Relaxed structures from a DFT study of an O vacancy near the interface of HfO2/SiO2 on Si(001)

They can include metastable forms and reference structures, such as a clean host or a free molecule. Learned potentials proposed many of the starting structures, and made any amorphous part.

A reaction's end (H5Hf33O129Si122, charge +1), relaxed in HSE06:
289
Lattice="10.8885 0 0 0 10.8885 0 1.0762 -0.3654 37.9438" pbc="T T T"
O 2.856 2.718 0.174
O 8.318 8.11 0.23
Si 4.034 3.841 0.288
Si 9.464 9.259 0.263
Si 1.594 1.721 0.419
Si 2.005 7.046 0.367
Si 4.103 9.387 0.423
Si 7.2 6.967 0.496
Si 7.51 1.792 0.572
Si 9.175 3.568 0.618
Si 0.243 8.138 1.54
Si 2.825 0.047 1.619
Si 8.484 0.01 1.71
Si 5.673 2.772 1.657
Si 3.027 5.456 1.711
Si 5.631 8.188 1.742
Si 8.303 5.378 1.799
Si 0.099 2.753 1.853
Si 4.269 1.371 2.975
Si 9.783 6.788 2.99
Si 1.526 9.523 2.994
Si 7.032 9.566 3.04
Si 1.559 4.152 3.061
Si 4.339 6.795 3.121
Si 9.78 1.286 3.188
Si 6.922 4.097 3.157
Si 5.626 0.019 4.374
Si 2.923 2.733 4.366
Si 8.346 2.699 4.429
Si 0.21 5.481 4.429
Si 2.909 8.182 4.375
Si 8.4 8.159 4.359
Si 5.639 5.46 4.528
Si 0.253 10.828 4.486
Si 1.601 1.367 5.776
Si 6.976 1.356 5.769
Si 4.243 4.074 5.791
Si 9.729 4.084 5.761
Si 1.562 6.839 5.768
Si 7.053 6.83 5.794
Si 4.28 9.536 5.75
Si 9.729 9.491 5.783
Si 2.945 0.011 7.144
Si 8.357 -0.009 7.097
Si 0.208 2.721 7.117
Si 5.629 2.721 7.121
Si 8.388 5.44 7.148
Si 2.901 5.465 7.118
Si 5.655 8.185 7.123
Si 11.088 8.153 7.147
Si 4.307 1.373 8.507
Si 9.71 1.354 8.459
Si 1.554 4.109 8.475
Si 6.991 4.072 8.478
Si 4.284 6.802 8.473
Si 9.738 6.801 8.518
Si 1.562 9.523 8.481
Si 7.021 9.543 8.486
Si 5.688 0.02 9.85
Si 11.049 -0.026 9.811
Si 8.337 2.696 9.833
Si 2.946 2.777 9.817
Si 5.636 5.434 9.835
Si 2.941 8.173 9.836
Si 11.091 5.439 9.864
Si 8.36 8.172 9.854
Si 1.555 1.374 11.053
Si 9.678 4.075 11.167
Si 1.575 6.817 11.201
Si 6.975 6.808 11.189
Si 4.34 9.535 11.172
Si 9.694 9.53 11.244
Si 7.017 1.35 11.275
Si 4.309 4.099 11.251
Si 2.962 0.082 12.381
Si 11.052 2.653 12.404
Si 8.324 5.456 12.535
Si 5.657 2.719 12.641
Si 2.95 5.501 12.582
Si 5.664 8.167 12.595
Si 11.104 8.181 12.556
Si 8.324 -0.05 12.68
Si 1.517 4.031 13.691
Si 1.662 9.612 13.728
Si 4.266 1.302 13.919
Si 9.78 1.323 13.896
Si 9.738 6.781 13.889
Si 7.042 4.091 13.998
Si 4.214 6.945 14.021
Si 6.95 9.479 14.124
Si 2.614 2.513 15.049
Si 0.547 0.197 15.132
Si 10.934 5.167 15.065
Si 8.738 2.94 15.192
Si 5.785 5.7 15.212
Si 3.246 8.787 15.232
Si 5.072 10.399 15.246
H 7.062 6.775 15.408
Si 8.285 7.892 15.382
O 1.556 1.394 15.592
O 9.831 4.08 15.653
H 0.817 5.815 16.144
O 3.06 3.345 16.369
O 8.194 2.159 16.51
O 11.146 10.257 16.514
H 5.383 -0.065 16.639
O 5.313 5.577 16.749
O 2.44 8.672 16.679
O 8.749 7.951 16.947
Si 1.225 9.395 17.515
O 6.513 3.578 17.812
Si 2.614 3.412 17.929
Si 7.877 2.716 18.003
O 10.037 5.903 17.986
O 1.096 4.016 18.06
Si 5.387 4.689 18.115
O 11.128 8.281 18.146
Si 9.733 7.474 18.198
O 9.248 3.466 18.467
O 3.875 4.265 18.532
O 2.692 1.939 18.559
Si 10.52 4.49 18.654
O 1.902 10.312 18.654
O 7.418 1.538 18.976
O 6.004 5.568 19.306
Si 2.059 0.801 19.514
O 8.979 7.739 19.621
O 0.57 1.331 19.891
O 6.673 10.087 19.972
O 10.724 4.734 20.216
Si 7.533 0.561 20.254
O 9.137 0.301 20.394
O 2.931 0.601 20.845
Si 6.403 5.198 20.84
Si 10.388 1.062 21.05
O 7.835 4.529 21.098
Si 9.194 8.001 21.223
Hf 5.999 8.822 21.319
O 5.277 4.18 21.435
O 6.394 6.678 21.512
O 10.374 8.951 21.562
O 7.091 1.207 21.651
O 3.25 5.776 21.665
Hf 9.724 4.482 21.849
O 4.153 8.24 21.837
O 10.031 2.436 21.901
O 7.864 8.586 22.047
O 9.314 6.591 22.064
O 1.562 7.722 22.137
O 2.862 3.162 22.166
Si 3.887 4.39 22.201
O 11.022 0.288 22.322
Si 3.024 7.211 22.361
O 5.399 10.286 22.583
Hf 3.146 1.052 22.772
Hf 0.698 9.247 23.113
O 11.287 4.828 23.152
Hf 7.586 6.666 23.346
O 2.591 9.976 23.268
Hf 6.583 0.863 23.544
O 4.895 1.955 23.578
O 1.587 1.831 23.706
O 6.477 5.036 23.821
O 3.84 4.624 23.85
O 8.862 4.888 23.946
Hf 10.439 1.554 23.956
O 8.409 2.003 24.008
O 3.358 7.241 24.032
O 5.882 7.639 24.038
Hf 4.437 9.223 24.143
Hf 1.847 3.842 24.183
O 11.471 7.843 24.648
Hf 10.431 6.05 24.743
O 10.645 10.622 24.729
O 8.741 7.464 24.792
O 6.223 10.172 24.899
Hf 7.499 3.628 25.019
Hf 5.045 5.94 24.99
O 3.714 0.34 25.061
O 11.011 3.077 25.256
O 6.577 1.695 25.533
O 1.382 5.499 25.46
Hf 4.54 2.204 25.713
O 2.716 3.018 25.89
O 5.584 4.025 25.922
Hf 2.159 7.332 26.013
O 3.711 8.79 26.032
O 6.704 6.282 26.323
O 3.758 6.046 26.505
O 8.611 9.783 26.525
O 9.794 6.011 26.614
Hf 6.827 -0.234 26.767
Hf 8.305 7.598 26.795
Hf 10.53 10.444 26.79
O 1.46 0.787 26.855
O 7.986 3.769 26.912
O 1.281 9.133 26.872
Hf 3.018 10.485 26.92
O 9.932 1.472 27.041
Hf 0.937 2.724 27.168
O 4.692 0.908 27.346
O 6.513 8.831 27.567
Hf 6.513 4.933 27.899
O 9.974 7.945 28.029
O 1.945 6.915 28.066
O 7.262 1.152 28.186
O 10.387 3.926 28.205
O 2.245 3.796 28.32
Hf 8.874 2.51 28.384
O 4.913 3.689 28.46
Hf 3.379 5.481 28.493
O 8.025 6.188 28.547
Hf 9.958 5.868 28.756
O 5.219 6.408 28.845
O 2.772 9.731 28.875
O 10.626 10.341 28.866
Hf 0.833 8.522 28.978
Hf 5.597 1.895 29.206
O 0.924 1.88 29.357
O 7.3 3.479 29.411
Hf 5.771 8.345 29.398
O 5.404 10.494 29.646
O 3.732 1.52 29.901
O 11.071 6.946 30.114
Hf 2.357 2.982 30.206
O 9.269 1.881 30.269
O 2.899 5.115 30.375
O 7.38 8.224 30.383
Hf 3.611 10.379 30.526
Hf 10.894 0.495 30.584
O 9.546 4.656 30.765
O 4.418 8.496 30.901
O 0.904 9.369 30.883
O 5.858 2.5 31.247
Hf 7.93 3.25 31.403
O 1.944 0.859 31.606
O 1.069 3.698 31.667
Si 7.719 8.417 31.948
Si 10.59 4.505 31.978
O 3.517 3.399 32.062
O 7.077 4.928 32.098
Hf 11.166 7.873 32.142
O 9.178 7.855 32.201
O 9.885 0.104 32.278
O 2.407 7.223 32.262
O 7.472 9.961 32.329
Si 4.831 2.603 32.514
Hf 2.525 5.199 32.46
O 7.825 1.717 32.639
O 11.25 5.822 32.619
O 3.212 9.849 32.7
O 6.516 7.597 32.766
Si 8.418 0.257 32.929
O 4.248 1.126 32.881
Si 2.74 0.481 32.995
O 4.738 5.963 32.954
Hf 4.064 7.965 32.965
O 9.788 3.599 33.094
Si 6.386 5.949 33.104
O 5.429 3.306 33.857
O 11.189 8.713 33.94
O 1.921 0.786 34.316
O 2.444 5.218 34.422
O 7.191 5.846 34.519
O 8.274 0.074 34.553
Si 9.994 3.439 34.749
O 3.425 7.631 34.823
O 11.515 2.884 35.106
O 8.804 2.506 35.275
O 9.633 4.906 35.31
O 9.266 7.457 35.264
O 3.49 2.521 35.352
Si 5.113 2.783 35.381
Si 2.452 6.468 35.439
Si 10.758 8.134 35.37
O 6.209 1.569 35.525
Si 1.958 1.947 35.454
Si 8.486 6.058 35.485
Si 7.82 1.245 35.564
O 11.838 6.993 35.744
O 5.434 3.781 36.634
O 10.799 9.212 36.618
O 1.869 1.25 36.917
O 2.877 5.898 36.906
O 7.86 5.997 36.984
O 8.151 0.789 37.07
H 10.734 3.627 37.235
H 5.828 9.595 37.159
O 4.091 7.893 37.906

A reaction's end (H5Hf33O129Si122, charge +1), relaxed in HSE06:
289
Lattice="10.8885 0 0 0 10.8885 0 1.0762 -0.3654 37.9438" pbc="T T T"
O 2.859 2.711 0.166
O 8.324 8.099 0.224
Si 4.035 3.835 0.289
Si 9.465 9.252 0.266
Si 1.596 1.716 0.417
Si 2.006 7.04 0.37
Si 4.104 9.379 0.423
Si 7.202 6.961 0.496
Si 7.51 1.785 0.573
Si 9.175 3.56 0.618
Si 0.243 8.131 1.543
Si 2.826 0.04 1.617
Si 8.483 0.003 1.712
Si 5.673 2.765 1.658
Si 3.027 5.448 1.713
Si 5.632 8.181 1.742
Si 8.303 5.371 1.798
Si 0.101 2.746 1.851
Si 4.269 1.363 2.976
Si 9.783 6.778 2.993
Si 1.528 9.517 2.996
Si 7.032 9.557 3.042
Si 1.559 4.144 3.062
Si 4.341 6.788 3.123
Si 9.782 1.278 3.188
Si 6.924 4.09 3.158
Si 5.626 0.01 4.376
Si 2.923 2.724 4.368
Si 8.348 2.691 4.43
Si 0.21 5.472 4.431
Si 8.399 8.148 4.361
Si 2.91 8.174 4.377
Si 5.642 5.454 4.53
Si 0.254 10.821 4.487
Si 6.978 1.347 5.769
Si 1.602 1.358 5.781
Si 4.245 4.067 5.789
Si 9.731 4.074 5.765
Si 1.563 6.83 5.769
Si 7.055 6.822 5.802
Si 4.28 9.527 5.755
Si 9.729 9.481 5.781
Si 2.946 0.002 7.15
Si 8.357 -0.021 7.096
Si 0.208 2.712 7.124
Si 5.631 2.715 7.119
Si 2.903 5.455 7.117
Si 11.087 8.144 7.146
Si 5.653 8.177 7.131
Si 8.392 5.43 7.155
Si 9.709 1.338 8.46
Si 4.311 1.368 8.507
Si 1.561 4.1 8.478
Si 6.992 4.061 8.481
Si 4.279 6.792 8.478
Si 9.745 6.793 8.525
Si 1.557 9.513 8.483
Si 7.024 9.536 8.492
Si 11.046 -0.04 9.817
Si 8.334 2.676 9.833
Si 2.952 2.768 9.822
Si 5.636 5.425 9.836
Si 2.928 8.16 9.842
Si 5.693 0.022 9.853
Si 11.108 5.435 9.872
Si 8.362 8.161 9.858
Si 1.557 1.363 11.053
Si 9.686 4.059 11.145
Si 1.579 6.81 11.236
Si 6.973 6.796 11.189
Si 4.332 9.532 11.154
Si 7.021 1.342 11.297
Si 4.314 4.09 11.258
Si 9.693 9.516 11.255
Si 2.961 0.069 12.381
Si 11.056 2.647 12.397
Si 8.341 5.433 12.512
Si 2.981 5.498 12.609
Si 5.662 8.186 12.574
Si 11.075 8.154 12.589
Si 8.315 -0.079 12.699
Si 5.665 2.726 12.661
Si 1.515 4.037 13.685
Si 1.662 9.589 13.726
Si 4.269 1.293 13.915
Si 9.785 1.307 13.88
Si 9.666 6.775 13.918
Si 7.056 4.111 14.012
Si 4.294 6.926 14.039
Si 6.958 9.419 14.143
Si 2.613 2.511 15.029
Si 0.556 0.196 15.121
Si 10.915 5.169 15.05
Si 8.754 2.93 15.175
Si 6.179 6.001 15.15
Si 3.254 8.779 15.23
Si 5.083 10.388 15.234
Si 8.031 7.643 15.414
O 1.559 1.398 15.591
O 9.855 4.049 15.666
H 0.808 5.816 16.127
O 3.063 3.342 16.361
O 8.21 2.136 16.5
O 11.151 10.271 16.51
H 5.383 -0.074 16.631
H 4.434 6.12 16.716
O 2.433 8.651 16.684
O 5.29 5.674 16.779
O 8.624 7.836 16.957
Si 1.199 9.378 17.502
O 6.548 3.642 17.693
Si 2.602 3.376 17.912
Si 7.887 2.719 17.972
O 10.038 5.882 17.989
O 1.102 3.998 18.066
O 11.064 8.275 18.094
Si 5.404 4.646 18.16
Si 9.673 7.448 18.163
O 9.249 3.451 18.472
O 3.877 4.261 18.5
O 2.704 1.914 18.558
Si 10.522 4.479 18.653
O 1.873 10.284 18.663
O 7.342 1.61 18.984
O 6.017 5.53 19.329
Si 2.051 0.777 19.512
O 8.958 7.72 19.612
O 0.573 1.335 19.892
O 6.659 10.121 19.971
Si 7.507 0.603 20.245
O 10.73 4.72 20.215
O 9.116 0.357 20.354
O 2.926 0.591 20.845
Si 6.412 5.193 20.88
Si 10.376 1.078 21.04
O 7.841 4.521 21.119
Si 9.193 8 21.204
Hf 6.002 8.845 21.321
O 5.275 4.175 21.445
O 6.397 6.684 21.512
O 10.378 8.952 21.532
O 7.08 1.23 21.654
O 3.259 5.782 21.658
O 4.157 8.245 21.805
O 10.035 2.448 21.903
Hf 9.737 4.493 21.854
O 7.869 8.594 22.037
O 9.315 6.598 22.061
O 1.567 7.728 22.124
O 2.861 3.167 22.166
Si 3.883 4.396 22.208
O 10.986 0.286 22.314
Si 3.031 7.222 22.349
O 5.392 10.3 22.585
Hf 3.148 1.054 22.771
Hf 0.693 9.248 23.097
O 11.294 4.84 23.155
O 2.586 9.979 23.262
Hf 7.594 6.686 23.351
Hf 6.582 0.876 23.549
O 4.893 1.966 23.582
O 1.581 1.829 23.695
O 6.48 5.053 23.811
O 3.834 4.636 23.852
Hf 10.434 1.555 23.955
O 8.407 2.013 24.006
O 8.866 4.9 23.952
O 3.366 7.256 24.019
O 5.885 7.657 24.034
Hf 4.435 9.237 24.149
Hf 1.844 3.841 24.186
O 11.476 7.847 24.638
Hf 10.435 6.058 24.749
O 10.644 10.623 24.725
O 8.748 7.478 24.796
O 6.225 10.182 24.899
Hf 7.5 3.64 25.016
Hf 5.049 5.952 24.985
O 3.714 0.343 25.055
O 11.012 3.08 25.253
O 6.579 1.704 25.535
O 1.385 5.503 25.463
Hf 4.543 2.211 25.717
O 2.716 3.019 25.888
O 5.584 4.035 25.91
Hf 2.161 7.338 26.011
O 3.713 8.795 26.033
O 6.709 6.287 26.315
O 3.762 6.055 26.499
O 8.611 9.791 26.528
O 9.797 6.019 26.617
Hf 6.825 -0.23 26.771
O 1.46 0.791 26.85
Hf 8.306 7.606 26.8
Hf 10.531 10.449 26.789
O 7.987 3.775 26.908
O 1.281 9.136 26.869
Hf 3.017 10.489 26.922
O 9.932 1.477 27.039
Hf 0.936 2.727 27.17
O 4.695 0.906 27.342
O 6.514 8.833 27.565
Hf 6.515 4.939 27.896
O 9.972 7.952 28.033
O 1.95 6.922 28.062
O 7.264 1.157 28.186
O 10.387 3.931 28.203
O 2.247 3.8 28.316
Hf 8.874 2.515 28.383
O 4.917 3.687 28.446
Hf 3.379 5.486 28.489
O 8.024 6.195 28.546
Hf 9.957 5.872 28.761
O 5.22 6.409 28.84
O 2.771 9.738 28.875
O 10.629 10.346 28.863
Hf 0.834 8.527 28.979
Hf 5.6 1.9 29.207
O 0.926 1.885 29.35
O 7.301 3.487 29.409
Hf 5.772 8.347 29.398
O 5.408 10.498 29.642
O 3.734 1.525 29.895
O 11.076 6.947 30.111
Hf 2.358 2.986 30.204
O 9.272 1.888 30.266
O 2.904 5.117 30.37
O 7.38 8.225 30.381
Hf 3.616 10.384 30.526
Hf 10.896 0.5 30.582
O 9.547 4.664 30.761
O 4.418 8.499 30.897
O 0.901 9.372 30.882
O 5.858 2.507 31.244
Hf 7.932 3.256 31.404
O 1.945 0.863 31.6
O 1.069 3.703 31.661
Si 7.72 8.418 31.946
Si 10.59 4.509 31.975
O 3.516 3.401 32.059
O 7.077 4.932 32.095
Hf 11.167 7.877 32.145
O 9.18 7.856 32.196
O 9.885 0.109 32.273
O 2.408 7.227 32.259
O 7.473 9.963 32.324
Si 4.831 2.606 32.512
Hf 2.527 5.202 32.459
O 7.823 1.719 32.632
O 11.251 5.826 32.617
O 3.21 9.852 32.694
O 6.517 7.6 32.764
Si 8.418 0.259 32.926
O 4.249 1.127 32.87
O 4.738 5.967 32.95
Si 2.74 0.485 32.99
Hf 4.064 7.968 32.967
O 9.787 3.602 33.087
Si 6.386 5.952 33.103
O 5.429 3.307 33.855
O 11.187 8.716 33.94
O 1.921 0.789 34.31
O 2.447 5.219 34.418
O 8.273 0.075 34.548
O 7.191 5.848 34.517
Si 9.994 3.44 34.746
O 3.424 7.631 34.821
O 11.516 2.885 35.098
O 3.49 2.521 35.344
O 8.803 2.506 35.267
O 9.633 4.907 35.303
O 9.265 7.457 35.26
Si 5.114 2.783 35.381
Si 2.452 6.467 35.44
Si 10.757 8.134 35.371
O 6.209 1.568 35.519
Si 1.958 1.948 35.452
Si 8.486 6.058 35.484
Si 7.821 1.244 35.562
O 11.836 6.991 35.736
O 5.435 3.779 36.633
O 10.801 9.209 36.62
O 1.87 1.249 36.912
O 2.875 5.896 36.904
O 7.86 5.994 36.982
O 8.152 0.788 37.067
H 10.729 3.616 37.231
H 5.83 9.585 37.159
O 4.093 7.886 37.903
